Relaxed structures from a DFT study of an O vacancy holding one H in amorphous In-Ga-Zn oxide (In:Ga:Zn = 10:1:1)

They can include metastable forms and reference structures, such as a clean host or a free molecule. Learned potentials proposed many of the starting structures, and made any amorphous part.

A periodic cell (Ga6HIn60O104Zn6, charge +1), relaxed in r2SCAN:
177
Lattice="13.3438 0 0 0 13.3438 0 0 0 13.3438" pbc="T T T"
In 8.284 7.037 0.134
O 6.014 0.928 0.194
O 3.315 1.654 0.206
In 11.907 1.528 0.303
O 4.224 5.957 0.303
O 0.398 2.615 0.355
O 6.477 9.161 0.354
Ga 11.165 9.322 0.448
O 6.962 5.446 0.526
O 9.312 8.983 0.479
In 3.409 3.897 0.59
O 4.105 11.796 0.741
O 8.085 12.128 0.669
O 1.205 10.683 0.817
O 11.491 11.138 0.833
In 6.665 2.982 1.12
O 12.887 5.201 1.157
O 10.715 2.962 1.294
Ga 1.744 8.95 1.264
In 11.086 6.063 1.635
In 5.215 10.244 1.609
O 3.521 8.983 1.692
In 9.949 12.475 1.654
In 4.748 0.207 1.778
O 11.686 8.148 1.752
Zn 0.292 3.61 1.96
In 5.384 5.872 2.016
In 13.242 11.786 2.036
O 11.97 0.199 2.124
O 5.069 3.794 2.164
O 9.07 6.84 2.194
O 2.183 4.202 2.326
O 6.305 1.346 2.835
In 9.369 8.809 2.814
O 1.263 8.113 2.903
O 9.438 10.86 2.946
O 5.837 11.917 2.913
O 3.25 0.977 3.021
In 9.715 2.472 3.005
O 7.951 3.593 2.995
O 9.167 0.46 3.056
O 3.829 6.461 3.348
O 10.625 4.879 3.382
In 1.731 6.006 3.418
O 6.684 6.259 3.572
O 5.476 9.113 3.62
O 12.487 10.52 3.553
O 0.243 2.736 3.672
In 12.713 8.47 3.736
In 8.616 5.461 3.848
H 13.219 5.979 3.829
In 3.318 8.723 3.779
O 0.735 12.732 3.781
In 2.572 2.828 3.934
In 7.396 13.118 3.862
In 12.505 0.839 4.16
O 3.178 10.79 4.197
In 6.294 2.873 4.284
O 10.768 8.178 4.339
Zn 10.585 11.036 4.42
In 12.189 4.1 4.516
Ga 6.522 7.852 4.463
In 2.764 12.929 4.463
O 8.129 8.696 4.625
O 10.974 2.318 4.682
In 5.301 10.946 4.766
O 4.42 3.548 4.866
O 2.023 4.794 5.209
O 2.717 7.477 5.334
O 11.589 12.475 5.257
In 4.053 5.736 5.385
In 0.083 11.279 5.397
O 7.16 1.181 5.529
O 7.135 11.739 5.554
O 2.58 1.618 5.667
O 0.229 9.126 5.692
O 7.41 3.943 5.813
O 8.922 6.285 5.78
Ga 9.552 8.176 5.773
O 4.469 12.674 5.752
O 5.728 7.123 5.964
O 9.898 10.266 6.122
O 13.03 1.323 6.2
O 1.724 12.271 6.296
O 12.361 4.735 6.425
O 4.671 9.904 6.509
Zn 0.892 5.23 6.771
In 8.286 2.286 6.947
In 3.905 2.846 6.865
In 6.975 5.645 6.948
In 1.914 8.304 6.977
In 6.012 13.287 7.035
In 11.343 2.004 7.051
O 9.797 0.601 7.244
In 1.348 0.832 7.211
O 4.674 4.832 7.202
In 8.064 10.638 7.158
In 3.376 11.352 7.229
In 10.755 12.093 7.227
In 10.501 5.574 7.308
O 10.551 7.726 7.267
In 12.271 8.787 7.396
O 12.54 10.995 7.427
O 10.015 3.491 7.486
O 0.31 7.128 7.614
O 5.551 1.897 7.669
In 5.431 8.504 7.806
O 7.573 8.764 7.854
O 1.991 10.041 8.223
O 3.466 7.7 8.27
O 2.62 2.017 8.402
O 7.036 12.01 8.389
O 1.913 5.044 8.475
O 8.568 5.643 8.463
O 4.389 12.598 8.53
O 6.108 6.663 8.682
O 9.655 11.052 8.741
O 7.849 2.582 8.949
In 4.064 5.837 9.021
O 1.215 12.972 9.022
O 12.187 1.847 9.05
O 11.585 5.529 9.129
In 0.325 11.014 9.286
In 0.288 6.105 9.514
In 7.91 7.424 9.538
O 12.481 9.146 9.494
In 5.811 2.743 9.589
Ga 8.37 4.2 9.629
O 4.918 9.648 9.6
In 3.124 0.309 9.865
In 2.143 3.444 9.981
In 11.575 3.579 9.965
O 4.125 3.996 9.989
In 2.936 9.084 9.983
Zn 8.563 12.067 9.962
In 5.663 11.709 10.136
In 10.569 9.714 10.209
O 12.114 12.155 10.224
In 13.206 0.634 10.393
O 0.245 4.118 10.448
O 9.696 7.866 10.447
O 6.8 4.366 10.542
O 1.683 7.416 10.511
O 4.836 1.273 10.657
O 9.755 4.402 10.784
O 7.33 13.085 10.932
O 1.725 1.56 10.969
Zn 10.739 6.327 10.965
O 4.482 6.751 11.001
O 1.359 10.274 11.037
O 6.927 10.269 11.123
O 3.761 12.091 11.136
O 12.612 6.474 11.506
O 9.645 11.099 11.517
O 7.178 7.212 11.623
In 0.153 8.479 11.577
In 5.609 8.698 11.645
O 11.643 3.063 12.049
In 5.79 5.387 12.025
O 3.604 9.097 12.115
O 11.8 9.524 12.101
In 11.484 11.99 12.199
In 2.811 6.805 12.337
Ga 4.775 1.669 12.4
O 2.122 4.727 12.401
O 13.163 0.122 12.514
In 0 4.575 12.536
In 2.788 11.026 12.619
In 7.998 0.444 12.736
O 5.199 3.447 12.755
In 9.793 3.758 12.849
In 8.047 10.44 12.846
Zn 1.547 1.315 12.906
O 10.271 0.231 13.066
O 10.045 5.853 13.101
O 8.206 2.5 13.164
O 1.235 7.83 13.29

A periodic cell (Ga6HIn60O104Zn6, charge +1), relaxed in HSE06:
177
Lattice="13.3438 0 0 0 13.3438 0 0 0 13.3438" pbc="T T T"
In 8.313 7.032 0.118
O 5.997 0.954 0.203
O 3.304 1.709 0.2
In 11.9 1.524 0.319
O 4.242 5.981 0.318
O 6.467 9.211 0.342
O 0.373 2.612 0.382
Ga 11.161 9.317 0.439
O 6.969 5.486 0.515
O 9.306 8.97 0.454
In 3.419 3.93 0.612
O 8.094 12.124 0.647
O 4.12 11.819 0.734
O 1.238 10.723 0.817
O 11.504 11.132 0.806
In 6.654 2.977 1.12
O 12.885 5.207 1.175
O 10.689 2.934 1.305
Ga 1.776 8.99 1.259
In 11.099 6.067 1.645
In 5.229 10.277 1.61
In 9.945 12.45 1.645
O 3.551 9.025 1.696
In 4.743 0.216 1.785
O 11.669 8.149 1.755
Zn 0.292 3.615 1.982
In 5.396 5.89 2.019
In 13.239 11.768 2.045
O 11.964 0.169 2.132
O 5.096 3.82 2.167
O 9.092 6.836 2.184
O 2.185 4.204 2.349
O 6.289 1.361 2.85
In 9.398 8.787 2.806
O 1.312 8.16 2.889
O 9.5 10.822 2.914
O 5.826 11.933 2.926
O 9.118 0.416 3.032
O 3.25 0.972 3.03
In 9.673 2.408 2.979
O 7.96 3.588 3.013
O 10.649 4.905 3.394
In 1.733 6.029 3.404
O 3.832 6.465 3.353
O 6.71 6.281 3.544
O 5.486 9.129 3.638
O 12.541 10.48 3.553
O 0.208 2.742 3.696
In 12.751 8.422 3.742
In 8.632 5.464 3.823
H 13.239 6.219 3.813
In 3.334 8.736 3.769
O 0.73 12.727 3.787
In 2.556 2.83 3.939
In 7.363 13.136 3.886
In 12.493 0.806 4.173
O 3.192 10.794 4.219
In 6.274 2.894 4.276
O 10.791 8.242 4.348
Zn 10.618 10.972 4.417
Ga 6.531 7.856 4.458
In 2.761 12.921 4.458
O 10.929 2.235 4.633
In 12.097 3.999 4.561
O 8.149 8.672 4.606
In 5.297 10.952 4.779
O 4.4 3.542 4.861
O 2.011 4.836 5.186
O 11.61 12.432 5.265
In 4.035 5.749 5.386
O 2.768 7.525 5.353
In 0.093 11.246 5.398
O 7.148 1.195 5.542
O 7.12 11.749 5.561
O 2.558 1.625 5.657
O 0.236 9.108 5.709
O 7.351 3.951 5.821
O 8.926 6.27 5.764
Ga 9.566 8.161 5.758
O 4.46 12.68 5.761
O 5.742 7.114 5.953
O 9.855 10.274 6.128
O 13.001 1.351 6.225
O 12.344 4.857 6.346
O 1.722 12.259 6.288
O 4.71 9.931 6.542
Zn 0.873 5.261 6.744
In 3.897 2.842 6.85
In 8.274 2.317 6.914
In 6.997 5.664 6.929
In 1.923 8.302 6.986
In 5.998 13.287 7.043
In 11.307 1.894 7.144
In 1.338 0.811 7.183
O 4.614 4.833 7.19
O 10.568 7.708 7.242
In 8.038 10.637 7.172
In 3.376 11.35 7.222
In 10.741 12.02 7.216
O 9.78 0.523 7.279
O 10.029 3.461 7.329
In 10.509 5.558 7.303
In 12.283 8.761 7.407
O 12.54 10.964 7.429
O 5.51 1.881 7.68
O 0.332 7.143 7.651
In 5.42 8.49 7.81
O 7.548 8.771 7.871
O 2.01 10.034 8.22
O 3.469 7.684 8.281
O 2.604 1.989 8.367
O 7.022 12.014 8.389
O 1.87 5.024 8.459
O 8.579 5.632 8.459
O 4.38 12.581 8.534
O 6.119 6.644 8.66
O 9.646 11.02 8.753
O 7.828 2.625 8.902
In 4.074 5.829 9.022
O 1.211 12.962 9.006
O 12.143 1.841 9.119
O 11.605 5.476 9.119
In 0.333 10.995 9.282
In 0.302 6.091 9.528
In 7.91 7.424 9.523
O 12.479 9.147 9.494
In 5.793 2.748 9.576
Ga 8.35 4.21 9.643
O 4.921 9.623 9.612
In 3.13 0.301 9.857
In 2.123 3.41 9.899
In 11.608 3.583 10.036
O 4.09 3.982 9.951
In 2.941 9.07 9.988
Zn 8.563 12.057 9.969
In 5.661 11.694 10.128
In 10.578 9.701 10.221
O 12.139 12.127 10.242
In 13.217 0.6 10.387
O 9.704 7.852 10.408
O 0.279 4.111 10.49
O 6.778 4.357 10.547
O 1.692 7.409 10.522
O 4.816 1.304 10.665
O 9.747 4.373 10.787
O 1.725 1.548 10.938
O 7.338 13.088 10.942
Zn 10.748 6.323 10.952
O 4.487 6.733 11.01
O 1.379 10.262 11.023
O 6.925 10.285 11.122
O 3.774 12.098 11.132
O 12.623 6.465 11.492
O 9.661 11.085 11.521
O 7.187 7.234 11.61
In 0.17 8.476 11.577
In 5.62 8.711 11.649
In 5.802 5.404 12.038
O 11.646 3.108 12.098
O 3.624 9.106 12.107
O 11.803 9.475 12.098
In 11.472 12.01 12.198
In 2.823 6.812 12.35
Ga 4.763 1.706 12.405
O 13.13 0.154 12.492
O 2.11 4.777 12.496
In 0.013 4.592 12.568
In 2.82 11.028 12.611
In 7.982 0.446 12.743
O 5.202 3.476 12.771
In 8.05 10.44 12.837
Zn 1.539 1.377 12.881
In 9.788 3.754 12.867
O 10.266 0.232 13.077
O 10.052 5.836 13.111
O 8.203 2.498 13.187
O 1.267 7.872 13.283

A periodic cell (Ga6HIn60O104Zn6, charge -1), relaxed in r2SCAN:
177
Lattice="13.3438 0 0 0 13.3438 0 0 0 13.3438" pbc="T T T"
In 8.228 7.04 0.144
O 6.008 0.919 0.205
O 3.297 1.623 0.196
In 11.895 1.535 0.3
O 4.151 5.92 0.283
O 0.378 2.623 0.368
O 6.478 9.134 0.363
O 6.887 5.469 0.531
O 9.283 8.978 0.468
Ga 11.142 9.306 0.455
In 3.362 3.861 0.581
O 4.125 11.762 0.735
O 8.094 12.15 0.67
O 1.198 10.693 0.797
O 11.462 11.127 0.842
In 6.65 2.976 1.143
O 12.832 5.166 1.121
O 10.677 2.949 1.264
Ga 1.71 8.945 1.257
In 5.189 10.192 1.626
In 11.042 6.025 1.652
O 3.499 8.938 1.657
In 9.955 12.51 1.679
In 4.783 0.156 1.796
O 11.627 8.12 1.761
Zn 0.245 3.609 2.012
In 5.286 5.85 2.026
In 13.223 11.767 2.042
O 11.965 0.195 2.118
O 5.023 3.766 2.136
O 9.016 6.831 2.212
O 2.167 4.135 2.318
In 9.306 8.809 2.787
O 6.314 1.315 2.858
O 1.233 8.175 2.905
O 9.368 10.87 2.907
O 5.886 11.878 2.902
O 3.263 0.906 3.011
O 7.938 3.584 2.996
O 9.182 0.534 3.055
In 9.788 2.566 3.064
O 3.712 6.415 3.337
O 10.579 4.81 3.381
In 1.512 5.918 3.538
O 12.478 10.474 3.525
O 6.611 6.223 3.581
O 5.424 9.072 3.606
O 0.251 2.663 3.703
In 12.684 8.428 3.76
In 3.259 8.666 3.758
O 0.713 12.704 3.785
In 2.603 2.773 3.895
In 8.579 5.462 3.88
In 7.443 13.105 3.869
O 3.209 10.765 4.138
In 12.481 0.831 4.19
In 6.366 2.824 4.335
O 10.698 8.261 4.355
Zn 10.541 10.904 4.378
Ga 6.497 7.834 4.456
In 2.747 12.876 4.459
O 8.052 8.768 4.578
In 12.285 4.231 4.665
In 5.308 10.929 4.747
O 11.033 2.379 4.753
O 4.487 3.469 4.857
O 11.467 12.396 5.11
O 2.176 4.648 5.278
In 4.061 5.726 5.343
O 2.7 7.457 5.363
In 0.027 11.296 5.393
O 7.218 1.178 5.566
O 7.129 11.758 5.563
O 2.547 1.583 5.654
O 0.171 9.129 5.708
O 4.47 12.661 5.734
O 7.516 3.944 5.82
H 11.398 5.624 5.778
O 8.718 6.419 5.775
Ga 9.457 8.259 5.783
O 5.685 7.138 5.963
O 9.837 10.276 6.119
O 12.867 0.725 6.35
O 1.734 12.219 6.289
O 4.71 9.934 6.512
O 12.93 3.701 6.612
In 3.885 2.834 6.835
In 8.434 2.292 6.947
Zn 1.171 4.63 6.926
In 6.928 5.641 6.936
In 1.821 8.217 6.996
In 5.999 13.302 7.014
In 11.533 2.129 7.053
In 10.796 12.221 7.142
O 9.89 0.725 7.224
In 1.331 0.818 7.202
O 4.707 4.823 7.185
In 8.067 10.694 7.195
In 3.365 11.321 7.229
In 10.401 5.662 7.3
O 10.393 7.844 7.338
In 12.184 8.805 7.391
O 12.498 11.018 7.411
O 10.096 3.541 7.649
O 5.484 1.872 7.684
O 0.183 7.155 7.651
In 5.4 8.511 7.801
O 7.528 8.834 7.901
O 1.963 10.01 8.21
O 3.442 7.697 8.269
O 2.552 2.078 8.396
O 7.022 12.063 8.408
O 8.524 5.668 8.458
O 4.36 12.591 8.526
O 1.982 5.09 8.584
O 6.091 6.684 8.68
O 9.677 11.175 8.708
O 7.827 2.598 8.911
In 4.08 5.836 9.017
O 1.222 12.967 9.039
O 12.155 1.815 9.112
O 11.535 5.576 9.095
In 0.313 11.019 9.26
In 0.24 6.116 9.48
In 7.892 7.455 9.53
O 12.441 9.185 9.495
In 5.807 2.736 9.579
Ga 8.362 4.206 9.606
O 4.891 9.659 9.599
In 3.111 0.331 9.853
In 11.516 3.597 9.889
Zn 8.577 12.158 9.941
O 4.148 3.996 10.002
In 2.908 9.075 9.971
In 2.152 3.482 10.107
In 5.642 11.727 10.136
In 10.538 9.769 10.176
O 12.123 12.141 10.254
In 13.203 0.632 10.41
O 0.192 4.131 10.397
O 9.67 7.915 10.45
O 6.801 4.36 10.542
O 1.647 7.416 10.505
O 4.833 1.265 10.655
O 9.731 4.44 10.776
Zn 10.709 6.356 10.934
O 7.332 13.126 10.935
O 1.724 1.566 10.992
O 4.457 6.745 11.004
O 1.344 10.275 11.025
O 3.748 12.119 11.15
O 6.87 10.302 11.162
O 12.573 6.483 11.49
O 9.614 11.123 11.503
O 7.152 7.215 11.608
In 0.115 8.489 11.555
In 5.585 8.696 11.646
O 11.614 3.059 12.012
In 5.752 5.363 12.018
O 3.583 9.093 12.102
O 11.768 9.533 12.107
In 11.475 11.976 12.214
O 2.094 4.668 12.308
In 2.764 6.791 12.32
Ga 4.765 1.645 12.405
O 13.162 0.117 12.532
In 13.288 4.548 12.507
In 2.78 11.023 12.613
In 8.005 0.464 12.744
O 5.172 3.427 12.747
In 9.775 3.763 12.829
Zn 1.519 1.294 12.935
In 8.031 10.456 12.856
O 10.269 0.234 13.057
O 8.164 2.528 13.134
O 9.989 5.855 13.117
O 1.199 7.836 13.268

A periodic cell (Ga6HIn60O104Zn6, charge -1), relaxed in HSE06:
177
Lattice="13.3438 0 0 0 13.3438 0 0 0 13.3438" pbc="T T T"
In 8.248 7.046 0.128
O 5.988 0.933 0.224
O 3.275 1.676 0.175
In 11.884 1.538 0.297
O 4.149 5.933 0.299
O 0.349 2.625 0.364
O 9.273 8.982 0.445
O 6.463 9.183 0.359
Ga 11.132 9.319 0.441
O 6.88 5.531 0.521
In 3.37 3.883 0.58
O 4.134 11.761 0.746
O 8.105 12.161 0.656
O 1.218 10.713 0.807
O 11.472 11.137 0.814
O 12.82 5.163 1.109
In 6.637 2.947 1.168
O 10.645 2.917 1.261
Ga 1.717 8.96 1.266
In 11.055 6.04 1.641
In 5.184 10.197 1.643
O 3.501 8.952 1.678
In 9.956 12.51 1.673
In 4.802 0.137 1.816
O 11.613 8.136 1.753
Zn 0.27 3.613 2.005
In 5.284 5.854 2.03
In 13.221 11.764 2.047
O 11.968 0.183 2.118
O 5.035 3.783 2.121
O 9.039 6.845 2.195
O 2.191 4.112 2.329
In 9.338 8.805 2.78
O 6.318 1.324 2.885
O 1.234 8.195 2.909
O 9.422 10.85 2.881
O 5.891 11.882 2.92
O 3.281 0.879 3.014
O 7.949 3.58 3.036
O 9.163 0.511 3.056
In 9.778 2.54 3.06
O 10.589 4.824 3.358
O 3.715 6.409 3.357
O 6.635 6.242 3.545
O 12.496 10.48 3.529
In 1.514 5.89 3.552
O 5.428 9.077 3.623
O 0.249 2.67 3.7
In 8.597 5.481 3.838
In 12.699 8.442 3.761
In 3.26 8.662 3.764
O 0.718 12.698 3.786
In 2.627 2.756 3.891
In 7.433 13.113 3.898
O 3.229 10.759 4.146
In 12.5 0.835 4.187
O 10.72 8.279 4.349
In 6.388 2.818 4.375
Ga 6.509 7.83 4.448
Zn 10.546 10.909 4.388
In 2.752 12.854 4.454
In 12.263 4.216 4.644
O 8.075 8.746 4.557
O 11.034 2.365 4.718
In 5.31 10.922 4.763
O 4.502 3.45 4.853
O 11.489 12.394 5.131
O 2.2 4.637 5.288
In 4.053 5.734 5.357
O 2.723 7.482 5.386
In 0.023 11.293 5.4
O 7.22 1.164 5.6
O 2.564 1.572 5.642
O 7.125 11.749 5.567
O 8.716 6.396 5.746
O 0.162 9.132 5.719
H 11.365 5.635 5.754
Ga 9.471 8.235 5.76
O 4.467 12.646 5.75
O 7.483 3.91 5.883
O 5.701 7.123 5.951
O 9.816 10.291 6.127
O 12.898 0.776 6.33
O 1.74 12.199 6.28
O 4.724 9.938 6.535
O 12.884 3.736 6.594
In 3.89 2.833 6.822
Zn 1.149 4.625 6.904
In 6.937 5.639 6.926
In 8.441 2.277 6.976
In 1.82 8.213 7.008
In 5.982 13.296 7.029
In 11.541 2.129 7.06
In 10.779 12.195 7.143
O 9.915 0.716 7.225
In 1.355 0.791 7.18
O 4.681 4.821 7.18
In 8.054 10.687 7.207
In 3.365 11.309 7.231
In 10.409 5.638 7.298
O 10.41 7.826 7.302
In 12.183 8.805 7.397
O 12.494 11.021 7.415
O 10.088 3.525 7.624
O 5.45 1.851 7.704
O 0.188 7.18 7.683
In 5.39 8.498 7.807
O 7.504 8.843 7.921
O 1.972 10.002 8.212
O 3.44 7.684 8.28
O 2.541 2.067 8.364
O 7.005 12.06 8.409
O 8.524 5.665 8.454
O 4.344 12.57 8.539
O 1.956 5.085 8.572
O 6.091 6.673 8.662
O 9.666 11.166 8.715
O 7.804 2.605 8.919
In 4.082 5.828 9.019
O 1.226 12.958 9.028
O 12.145 1.829 9.127
O 11.544 5.546 9.088
In 0.316 11.009 9.261
In 0.245 6.111 9.488
In 7.885 7.451 9.518
O 12.429 9.201 9.488
In 5.786 2.74 9.579
Ga 8.342 4.211 9.611
O 4.888 9.639 9.611
In 3.112 0.321 9.857
In 11.522 3.596 9.921
In 2.131 3.459 10.04
O 4.114 3.983 9.971
In 2.909 9.063 9.978
Zn 8.567 12.148 9.956
In 5.63 11.712 10.134
In 10.54 9.766 10.187
O 12.139 12.132 10.26
In 13.203 0.619 10.382
O 0.202 4.13 10.415
O 9.671 7.912 10.406
O 6.772 4.373 10.53
O 1.649 7.414 10.515
O 4.812 1.287 10.668
O 9.718 4.424 10.774
Zn 10.715 6.357 10.899
O 1.715 1.561 10.953
O 4.457 6.727 11.015
O 1.356 10.264 11.016
O 7.333 13.131 10.951
O 6.857 10.325 11.172
O 3.752 12.123 11.159
O 12.577 6.487 11.472
O 9.621 11.114 11.507
O 7.158 7.25 11.595
In 0.126 8.489 11.559
In 5.59 8.711 11.655
O 11.601 3.088 12.028
In 5.761 5.376 12.032
O 3.597 9.099 12.099
O 11.771 9.507 12.1
In 11.463 12.002 12.205
In 2.765 6.782 12.325
Ga 4.753 1.673 12.416
O 2.079 4.696 12.354
O 13.13 0.151 12.496
In 13.292 4.557 12.512
In 2.803 11.014 12.617
In 7.992 0.474 12.749
O 5.184 3.446 12.752
In 9.766 3.761 12.836
Zn 1.504 1.343 12.899
In 8.021 10.469 12.857
O 10.262 0.239 13.06
O 9.982 5.841 13.126
O 8.153 2.53 13.163
O 1.222 7.863 13.262

A periodic cell (Ga6HIn60O104Zn6, charge +1), relaxed in r2SCAN:
177
Lattice="13.3438 0 0 0 13.3438 0 0 0 13.3438" pbc="T T T"
O 1.148 7.716 0.012
O 5.985 0.913 0.211
O 3.238 1.673 0.161
In 8.158 7.106 0.186
In 11.862 1.56 0.296
O 0.333 2.693 0.319
O 4.176 5.92 0.302
O 6.516 9.068 0.4
O 9.299 9.04 0.542
Ga 11.151 9.333 0.468
In 3.385 3.87 0.553
O 6.9 5.458 0.56
O 4.155 11.716 0.749
O 8.086 12.155 0.688
O 1.187 10.636 0.818
O 11.464 11.153 0.849
H 0.097 6.202 0.916
O 12.904 5.383 1.033
In 6.64 2.95 1.161
O 10.762 3.073 1.29
Ga 1.703 8.896 1.287
In 5.198 10.141 1.642
In 10.943 6.149 1.661
O 11.768 8.114 1.685
O 3.488 8.898 1.689
In 9.95 12.52 1.679
In 4.844 0.098 1.821
Zn 0.401 3.619 1.949
In 13.235 11.778 2.035
O 11.983 0.222 2.103
In 5.301 5.817 2.054
O 5.019 3.737 2.152
O 8.95 6.931 2.233
O 2.231 4.181 2.33
In 9.195 8.918 2.833
O 6.358 1.295 2.874
O 1.214 8.098 2.939
O 5.914 11.837 2.924
O 3.305 0.881 2.987
In 9.775 2.546 3.02
O 7.959 3.59 3.03
O 9.328 10.969 3.016
O 9.212 0.531 3.078
O 10.624 4.965 3.373
O 3.759 6.409 3.39
O 12.434 10.524 3.538
O 0.336 2.666 3.629
In 1.608 5.929 3.608
O 6.614 6.189 3.626
O 5.442 9.048 3.623
In 12.663 8.483 3.737
In 3.275 8.659 3.788
O 0.737 12.698 3.771
In 2.666 2.748 3.877
In 8.583 5.475 3.856
In 7.48 13.06 3.891
In 12.533 0.862 4.143
O 3.217 10.75 4.135
O 10.681 8.233 4.254
In 6.372 2.798 4.363
In 12.37 4.261 4.407
Zn 10.569 11.013 4.442
In 2.776 12.865 4.448
Ga 6.478 7.799 4.491
O 11.09 2.456 4.649
O 8.05 8.708 4.667
In 5.318 10.898 4.774
O 4.482 3.498 4.863
O 11.565 12.477 5.221
O 2.091 4.678 5.344
In 4.058 5.697 5.405
O 2.66 7.421 5.358
In 0.051 11.287 5.395
O 7.205 1.125 5.58
O 2.615 1.552 5.63
O 7.146 11.702 5.579
Ga 9.533 8.186 5.75
O 0.187 9.136 5.697
O 8.898 6.288 5.78
O 4.475 12.614 5.76
O 7.474 3.887 5.891
O 5.702 7.098 6.005
O 9.91 10.225 6.14
O 13.023 1.195 6.203
O 1.734 12.216 6.281
O 12.341 4.495 6.476
O 4.637 9.856 6.502
In 3.894 2.822 6.842
Zn 0.866 5.127 6.82
In 11.455 2.228 6.941
In 8.341 2.235 7.024
In 6.935 5.6 6.98
In 1.872 8.262 6.999
In 5.996 13.267 7.044
O 9.907 0.736 7.167
In 1.372 0.787 7.181
O 4.709 4.795 7.223
O 10.557 7.703 7.212
In 8.094 10.641 7.188
In 3.369 11.312 7.244
In 10.793 12.211 7.219
In 10.461 5.575 7.309
In 12.235 8.817 7.394
O 12.524 11.031 7.437
O 0.247 7.093 7.587
O 5.525 1.869 7.681
O 10.032 3.517 7.715
In 5.411 8.499 7.831
O 7.549 8.794 7.911
O 1.961 10.013 8.234
O 3.438 7.684 8.293
O 2.601 2.007 8.376
O 7.025 12.008 8.416
O 1.914 5.067 8.499
O 8.53 5.653 8.472
O 4.361 12.573 8.546
O 6.081 6.668 8.705
O 9.675 11.147 8.724
O 12.168 1.85 9.002
O 7.826 2.55 9.006
In 4.06 5.819 9.033
O 1.201 12.957 9.019
O 11.537 5.578 9.13
In 0.313 11.008 9.3
In 0.246 6.111 9.5
O 12.452 9.149 9.491
In 5.775 2.721 9.6
Ga 8.332 4.2 9.631
In 7.885 7.424 9.553
O 4.885 9.641 9.627
In 3.091 0.299 9.874
In 2.111 3.434 9.942
In 11.456 3.574 9.865
O 4.094 3.973 9.999
In 2.902 9.062 9.996
Zn 8.549 12.122 9.95
In 10.553 9.76 10.201
In 5.631 11.719 10.162
O 12.103 12.148 10.246
In 13.166 0.653 10.35
O 0.174 4.081 10.327
O 9.674 7.912 10.437
O 6.755 4.372 10.529
O 1.632 7.408 10.532
O 4.812 1.239 10.67
O 9.704 4.46 10.799
O 1.679 1.572 10.942
Zn 10.705 6.357 10.928
O 7.313 13.103 10.947
O 4.452 6.731 11.015
O 1.331 10.244 11.06
O 6.838 10.296 11.209
O 3.718 12.085 11.162
O 12.573 6.441 11.514
O 9.611 11.12 11.516
O 7.147 7.211 11.624
In 0.114 8.461 11.604
In 5.569 8.675 11.653
O 11.579 3.072 11.996
In 5.764 5.366 12.044
O 3.559 9.051 12.143
O 11.773 9.531 12.111
In 11.458 12.008 12.212
In 2.773 6.776 12.338
Ga 4.734 1.642 12.415
In 13.29 4.473 12.388
O 2.058 4.709 12.366
O 13.127 0.174 12.502
In 2.781 10.997 12.646
In 7.983 0.462 12.746
O 5.197 3.415 12.75
In 9.748 3.808 12.848
Zn 1.481 1.327 12.879
In 8.026 10.466 12.87
O 10.249 0.254 13.071
O 8.208 2.504 13.224
O 9.953 5.899 13.153
